Relaxed structures from a DFT study of SiH3(NiPr2) adsorbed on bare Si0.5Ge0.5(100), with buckled dimers (p(2×2))

They can include metastable forms and reference structures, such as a clean host or a free molecule. Learned potentials proposed many of the starting structures, and made any amorphous part.

A slab (C6Ge28H33NSi29), relaxed in r2SCAN+rVV10 with the first 32 atoms held:
97
Lattice="11.0667 0 0 0 11.0667 0 0 0 31" pbc="T T F"
H 3.598 0.842 5.015
H 9.121 0.841 5.006
H 4.704 1.916 5.021
H 10.257 1.954 5.036
H 0.807 3.582 5.037
H 6.372 3.599 5.017
H 1.93 4.685 5.029
H 7.483 4.721 5.046
H 9.133 6.326 5.044
H 3.584 6.371 5
H 4.724 7.489 5.036
H 10.237 7.505 5.044
H 0.831 9.102 5.049
H 6.342 9.119 5.042
H 1.928 10.234 5.017
H 7.467 10.225 5.018
Ge 2.767 0 5.959
Ge 8.3 0 5.959
Si 0 2.767 5.959
Ge 5.533 2.767 5.959
Ge 2.767 5.533 5.959
Si 8.3 5.533 5.959
Si 0 8.3 5.959
Si 5.533 8.3 5.959
Si 1.383 1.383 7.343
Ge 6.917 1.383 7.343
Si 4.15 4.15 7.343
Ge 9.683 4.15 7.343
Si 1.383 6.917 7.343
Si 6.917 6.917 7.343
Ge 4.15 9.683 7.343
Ge 9.683 9.683 7.343
Si 2.709 2.828 8.672
Si 0.041 5.517 8.697
Ge 5.544 5.52 8.723
Ge 2.769 8.258 8.742
Si 8.243 8.324 8.687
Si 5.542 11.062 8.715
Ge 0.007 0.031 8.766
Ge 8.349 2.719 8.791
Ge 4.087 1.394 9.975
Ge 9.638 6.897 9.964
Si 1.35 4.146 10.138
Si 6.945 4.137 10.059
Si 1.405 9.669 10.055
Si 9.736 1.383 10.245
Ge 4.186 6.909 10.228
Ge 6.897 9.695 10.175
Ge 5.518 2.774 11.395
Si 8.267 5.542 11.358
Ge 11.021 8.304 11.37
Si 2.752 11.059 11.354
Si 0.047 2.766 11.588
Ge 2.717 5.51 11.616
Si 5.538 8.328 11.636
Ge 8.353 11.056 11.662
Si 1.516 1.342 12.841
Si 4.053 9.755 12.848
Ge 9.616 4.212 12.872
Si 7.036 6.927 12.854
Ge 6.976 1.541 13.016
Ge 4.07 4.016 13.027
Ge 1.45 7.107 13.004
Si 9.695 9.512 12.951
Si 4.853 0.723 13.639
Si 6.181 4.895 13.622
Si 10.398 6.316 13.651
Si 0.618 10.452 13.797
Ge 3.129 2.221 14.514
Ge 7.863 3.362 14.501
Ge 8.688 7.847 14.473
Ge 2.423 8.873 14.502
H 0.132 0.015 15.268
H 8.13 10.986 15.465
H 10.339 2.33 15.802
C 7.642 0.023 16.437
H 6.74 10.472 16.424
H 7.338 1.066 16.553
H 10.993 9.121 16.733
C 10.69 2.515 16.82
Si 0.12 10.579 16.788
H 0.689 2.275 16.874
H 10.59 3.585 17.012
H 1.45 11.034 17.233
H 8.799 9.578 17.379
N 9.874 0.271 17.531
C 8.57 10.634 17.558
C 9.879 1.72 17.838
H 8.841 2.059 17.766
H 6.984 10.143 18.923
C 7.897 10.74 18.921
H 7.617 0.703 19.149
H 0.367 1.663 19.336
C 10.391 1.977 19.253
H 10.339 3.042 19.49
H 8.552 10.373 19.713
H 9.811 1.429 19.994

A slab (C6Ge28H33NSi29), relaxed in r2SCAN+rVV10 with the first 32 atoms held:
97
Lattice="11.0667 0 0 0 11.0667 0 0 0 31" pbc="T T F"
H 3.598 0.842 5.015
H 9.121 0.841 5.006
H 4.704 1.916 5.021
H 10.257 1.954 5.036
H 0.807 3.582 5.037
H 6.372 3.599 5.017
H 1.93 4.685 5.029
H 7.483 4.721 5.046
H 9.133 6.326 5.044
H 3.584 6.371 5
H 4.724 7.489 5.036
H 10.237 7.505 5.044
H 0.831 9.102 5.049
H 6.342 9.119 5.042
H 1.928 10.234 5.017
H 7.467 10.225 5.018
Ge 2.767 0 5.959
Ge 8.3 0 5.959
Si 0 2.767 5.959
Ge 5.533 2.767 5.959
Ge 2.767 5.533 5.959
Si 8.3 5.533 5.959
Si 0 8.3 5.959
Si 5.533 8.3 5.959
Si 1.383 1.383 7.343
Ge 6.917 1.383 7.343
Si 4.15 4.15 7.343
Ge 9.683 4.15 7.343
Si 1.383 6.917 7.343
Si 6.917 6.917 7.343
Ge 4.15 9.683 7.343
Ge 9.683 9.683 7.343
Si 2.709 2.828 8.671
Si 0.039 5.52 8.698
Ge 5.543 5.519 8.725
Ge 2.768 8.26 8.742
Si 8.242 8.326 8.687
Si 5.543 11.062 8.715
Ge 0.006 0.032 8.766
Ge 8.349 2.72 8.791
Ge 4.091 1.396 9.974
Ge 9.638 6.904 9.967
Si 1.349 4.147 10.136
Si 6.947 4.137 10.061
Si 1.405 9.672 10.054
Si 9.736 1.385 10.245
Ge 4.186 6.911 10.227
Ge 6.897 9.696 10.177
Si 2.756 11.06 11.348
Ge 5.521 2.772 11.399
Si 8.266 5.547 11.36
Ge 11.019 8.314 11.374
Si 0.046 2.769 11.588
Ge 2.714 5.512 11.611
Si 5.537 8.329 11.638
Ge 8.355 11.058 11.664
Si 1.52 1.342 12.831
Si 4.045 9.749 12.847
Ge 9.61 4.213 12.873
Si 7.039 6.934 12.86
Ge 6.977 1.532 13.027
Ge 4.073 4.025 13.019
Ge 1.44 7.102 12.998
Si 9.695 9.52 12.963
Si 4.851 0.714 13.636
Si 6.182 4.903 13.622
Si 10.388 6.317 13.658
Si 0.623 10.457 13.8
Ge 3.136 2.228 14.498
Ge 7.859 3.364 14.503
Ge 8.686 7.858 14.484
Ge 2.414 8.86 14.499
H 0.143 0.025 15.27
H 0.115 3.027 15.568
H 8.828 0.864 15.806
C 0.025 3.485 16.557
H 0.642 4.386 16.566
H 10.051 3.786 16.697
H 2.033 0.09 16.834
C 8.627 0.453 16.798
H 8.859 10.45 16.791
Si 0.572 10.995 16.809
H 7.555 0.548 16.981
H 0.07 9.655 17.165
H 1.551 2.304 17.448
N 10.866 1.215 17.582
C 0.495 2.521 17.643
C 9.413 1.197 17.872
H 9.079 2.238 17.862
C 0.398 3.145 19.031
H 0.984 4.065 19.06
C 9.145 0.603 19.252
H 10.433 3.405 19.28
H 9.46 10.623 19.277
H 8.078 0.639 19.483
H 0.779 2.466 19.794
H 9.687 1.14 20.029

A slab (C6Ge28H33NSi29), relaxed in r2SCAN+rVV10 with the first 32 atoms held:
97
Lattice="11.0667 0 0 0 11.0667 0 0 0 31" pbc="T T F"
H 3.598 0.842 5.015
H 9.121 0.841 5.006
H 4.704 1.916 5.021
H 10.257 1.954 5.036
H 0.807 3.582 5.037
H 6.372 3.599 5.017
H 1.93 4.685 5.029
H 7.483 4.721 5.046
H 9.133 6.326 5.044
H 3.584 6.371 5
H 4.724 7.489 5.036
H 10.237 7.505 5.044
H 0.831 9.102 5.049
H 6.342 9.119 5.042
H 1.928 10.234 5.017
H 7.467 10.225 5.018
Ge 2.767 0 5.959
Ge 8.3 0 5.959
Si 0 2.767 5.959
Ge 5.533 2.767 5.959
Ge 2.767 5.533 5.959
Si 8.3 5.533 5.959
Si 0 8.3 5.959
Si 5.533 8.3 5.959
Si 1.383 1.383 7.343
Ge 6.917 1.383 7.343
Si 4.15 4.15 7.343
Ge 9.683 4.15 7.343
Si 1.383 6.917 7.343
Si 6.917 6.917 7.343
Ge 4.15 9.683 7.343
Ge 9.683 9.683 7.343
Ge 0 0.04 8.75
Si 2.712 2.829 8.672
Si 0.038 5.53 8.715
Ge 5.548 5.514 8.726
Ge 2.788 8.241 8.735
Si 8.241 8.318 8.689
Si 5.537 11.055 8.722
Ge 8.339 2.732 8.782
Ge 4.106 1.416 9.984
Ge 9.607 6.892 9.999
Si 1.419 9.678 10
Si 6.945 4.137 10.074
Si 1.375 4.161 10.145
Si 9.726 1.397 10.216
Ge 4.193 6.888 10.244
Ge 6.88 9.662 10.182
Ge 11.061 8.328 11.329
Si 2.757 11.043 11.312
Ge 5.507 2.799 11.42
Si 8.23 5.543 11.415
Si 0.029 2.793 11.546
Ge 8.32 0.014 11.608
Ge 2.77 5.476 11.672
Si 5.554 8.268 11.681
Si 1.493 1.371 12.767
Si 4.032 9.718 12.806
Ge 9.602 4.182 12.885
Si 9.677 9.574 12.887
Ge 6.959 1.522 13
Si 7.008 6.836 12.972
Ge 1.414 7.089 12.96
Ge 4.2 4.013 13.091
Si 4.84 0.678 13.585
Si 10.372 6.293 13.632
Si 0.633 10.449 13.566
Si 6.147 4.968 14.261
Ge 3.116 2.155 14.425
Ge 8.746 7.914 14.373
Ge 2.327 8.919 14.401
Ge 7.976 3.205 14.544
H 3.562 6.385 14.722
H 5.364 8.065 15.072
Si 4.473 7.048 15.663
H 5.209 2.799 16.015
H 3.106 4.373 16.003
H 7.364 6.852 15.959
N 5.643 5.667 16.104
H 8.188 4.568 16.658
C 6.873 6.315 16.775
H 3.862 7.503 16.923
H 6.6 3.196 17.03
C 5.518 3.257 16.957
C 3.456 4.65 16.997
C 4.979 4.673 17.079
H 2.995 5.591 17.294
C 7.884 5.346 17.36
H 5.995 8.225 17.424
H 8.774 5.925 17.612
H 3.094 3.88 17.68
H 5.084 2.655 17.758
C 6.512 7.357 17.831
H 5.248 5.061 18.065
H 7.525 4.872 18.277
H 7.447 7.721 18.26
H 5.913 6.946 18.646

A slab (C6Ge28H33NSi29), relaxed in r2SCAN+rVV10 with the first 32 atoms held:
97
Lattice="11.0667 0 0 0 11.0667 0 0 0 31" pbc="T T F"
H 3.598 0.842 5.015
H 9.121 0.841 5.006
H 4.704 1.916 5.021
H 10.257 1.954 5.036
H 0.807 3.582 5.037
H 6.372 3.599 5.017
H 1.93 4.685 5.029
H 7.483 4.721 5.046
H 9.133 6.326 5.044
H 3.584 6.371 5
H 4.724 7.489 5.036
H 10.237 7.505 5.044
H 0.831 9.102 5.049
H 6.342 9.119 5.042
H 1.928 10.234 5.017
H 7.467 10.225 5.018
Ge 2.767 0 5.959
Ge 8.3 0 5.959
Si 0 2.767 5.959
Ge 5.533 2.767 5.959
Ge 2.767 5.533 5.959
Si 8.3 5.533 5.959
Si 0 8.3 5.959
Si 5.533 8.3 5.959
Si 1.383 1.383 7.343
Ge 6.917 1.383 7.343
Si 4.15 4.15 7.343
Ge 9.683 4.15 7.343
Si 1.383 6.917 7.343
Si 6.917 6.917 7.343
Ge 4.15 9.683 7.343
Ge 9.683 9.683 7.343
Si 2.712 2.823 8.672
Si 0.044 5.524 8.703
Ge 5.545 5.524 8.718
Ge 2.772 8.255 8.741
Si 8.242 8.323 8.69
Si 5.54 11.062 8.72
Ge 0.003 0.032 8.76
Ge 8.349 2.717 8.788
Ge 4.112 1.421 9.989
Si 6.965 4.161 10.046
Ge 9.655 6.924 9.978
Si 1.427 9.696 10.04
Si 1.349 4.135 10.136
Si 9.724 1.368 10.241
Ge 4.185 6.899 10.229
Ge 6.885 9.68 10.181
Si 2.782 11.054 11.349
Ge 5.579 2.79 11.39
Si 8.295 5.547 11.358
Ge 0.012 8.327 11.383
Si 0.043 2.743 11.574
Ge 2.743 5.469 11.613
Si 5.533 8.303 11.653
Ge 8.333 11.045 11.664
Si 1.494 1.315 12.837
Si 4.018 9.72 12.845
Ge 9.589 4.141 12.876
Si 7.023 6.871 12.857
Ge 6.923 1.516 12.993
Ge 4.076 3.963 13.03
Ge 1.437 7.039 12.991
Si 9.649 9.5 12.982
Si 6.189 4.826 13.643
Si 10.391 6.231 13.637
Si 0.65 10.345 13.602
Si 4.872 0.6 13.834
Ge 8.702 7.772 14.449
Ge 3.097 2.2 14.529
Ge 7.868 3.274 14.535
Ge 2.373 8.835 14.47
H 5.359 11.02 15.295
H 5.365 8.045 15.531
H 7.757 10.314 15.709
H 4.909 6.659 16.526
C 5.526 7.561 16.497
H 6.574 7.258 16.555
C 8.009 10.655 16.715
H 7.769 0.653 16.799
H 9.09 10.559 16.832
Si 5.004 0.027 16.851
H 3.547 10.92 16.939
H 5.505 1.368 17.203
H 4.07 8.712 17.533
C 5.138 8.493 17.642
N 5.825 9.804 17.568
H 7.64 8.795 17.676
C 7.292 9.827 17.778
H 4.754 6.904 19.039
C 5.339 7.824 18.997
H 6.385 7.555 19.157
C 7.635 10.337 19.174
H 7.309 0.308 19.284
H 8.714 10.303 19.337
H 5.018 8.476 19.81
H 7.149 9.744 19.948

A slab (C6Ge28H33NSi29), relaxed in r2SCAN+rVV10 with the first 32 atoms held:
97
Lattice="11.0667 0 0 0 11.0667 0 0 0 31" pbc="T T F"
H 3.598 0.842 5.015
H 9.121 0.841 5.006
H 4.704 1.916 5.021
H 10.257 1.954 5.036
H 0.807 3.582 5.037
H 6.372 3.599 5.017
H 1.93 4.685 5.029
H 7.483 4.721 5.046
H 9.133 6.326 5.044
H 3.584 6.371 5
H 4.724 7.489 5.036
H 10.237 7.505 5.044
H 0.831 9.102 5.049
H 6.342 9.119 5.042
H 1.928 10.234 5.017
H 7.467 10.225 5.018
Ge 2.767 0 5.959
Ge 8.3 0 5.959
Si 0 2.767 5.959
Ge 5.533 2.767 5.959
Ge 2.767 5.533 5.959
Si 8.3 5.533 5.959
Si 0 8.3 5.959
Si 5.533 8.3 5.959
Si 1.383 1.383 7.343
Ge 6.917 1.383 7.343
Si 4.15 4.15 7.343
Ge 9.683 4.15 7.343
Si 1.383 6.917 7.343
Si 6.917 6.917 7.343
Ge 4.15 9.683 7.343
Ge 9.683 9.683 7.343
Si 2.711 2.826 8.675
Si 0.04 5.524 8.703
Ge 5.546 5.515 8.722
Ge 2.774 8.254 8.74
Si 8.242 8.326 8.689
Si 5.54 11.056 8.713
Ge 0.007 0.031 8.765
Ge 8.349 2.72 8.788
Ge 4.089 1.385 9.976
Ge 9.627 6.899 9.977
Si 1.409 9.668 10.046
Si 1.351 4.149 10.14
Si 6.94 4.125 10.06
Si 9.736 1.386 10.239
Ge 4.192 6.905 10.226
Ge 6.897 9.698 10.178
Ge 5.511 2.755 11.39
Si 8.256 5.537 11.361
Ge 11.041 8.31 11.38
Si 2.753 11.042 11.358
Si 0.034 2.778 11.583
Ge 2.738 5.495 11.617
Si 5.549 8.316 11.639
Ge 8.341 0.014 11.66
Si 1.505 1.361 12.841
Si 4.066 9.742 12.844
Ge 9.594 4.205 12.884
Si 7.049 6.916 12.851
Ge 6.987 1.567 13.043
Ge 4.122 3.992 12.98
Ge 1.456 7.08 13.002
Si 9.67 9.543 12.971
Si 4.867 0.715 13.625
Si 10.395 6.308 13.634
Si 0.67 10.394 13.609
Si 6.132 4.986 13.84
Ge 3.15 2.216 14.498
Ge 8.703 7.846 14.455
Ge 2.401 8.882 14.466
Ge 7.893 3.352 14.595
H 5.6 5.778 15.309
H 3.402 4.978 16.088
H 6.18 8.279 16.087
Si 4.752 5.318 16.573
H 5.532 4.125 16.979
H 7.322 6.179 17.117
C 5.987 8.63 17.104
H 5.099 9.26 17.081
H 2.908 8.782 17.41
H 6.842 9.236 17.41
N 4.641 6.623 17.647
H 2.59 6.36 17.737
C 5.804 7.438 18.042
C 7.068 6.588 18.101
C 3.353 6.87 18.335
H 7.919 7.199 18.406
C 2.965 8.341 18.405
H 6.958 5.76 18.803
H 1.982 8.428 18.87
H 3.667 8.917 19.012
H 5.606 7.809 19.053
H 3.564 5.165 19.666
C 3.363 6.235 19.727
H 2.4 6.378 20.221
H 4.131 6.69 20.357
